Relaxed structures from a DFT study of SiH2(NHtBu)2 adsorbed on amorphous HfO2 with 6.7 OH per nm²

They can include metastable forms and reference structures, such as a clean host or a free molecule. Learned potentials proposed many of the starting structures, and made any amorphous part.

The free adsorbate (C8H22N2Si), relaxed in r2SCAN+rVV10:
33
C8H22N2Si
Si -0.142 -1.355 -0.38
H -0.257 -2.585 -1.215
H 0.486 -1.748 0.915
C 2.552 0.67 0.567
C 2.296 0.099 -0.832
C 3.068 -1.214 -1.001
C 2.765 1.101 -1.883
N 0.855 -0.124 -1.027
H 3.619 0.842 0.731
H 2.023 1.616 0.691
H 2.199 -0.021 1.334
H 2.897 -1.63 -1.995
H 4.141 -1.054 -0.869
H 2.747 -1.95 -0.261
H 3.829 1.312 -1.768
H 2.22 2.043 -1.783
H 2.6 0.708 -2.889
H 0.454 0.443 -1.757
C -2.823 -0.76 1.948
C -2.387 0.061 0.73
C -1.385 1.126 1.166
C -3.606 0.733 0.098
N -1.767 -0.815 -0.277
H -3.536 -1.533 1.652
H -1.961 -1.25 2.404
H -3.301 -0.129 2.702
H -0.5 0.675 1.621
H -1.059 1.726 0.316
H -1.844 1.783 1.907
H -4.327 -0.017 -0.239
H -3.307 1.33 -0.764
H -4.11 1.382 0.817
H -2.44 -1.466 -0.66
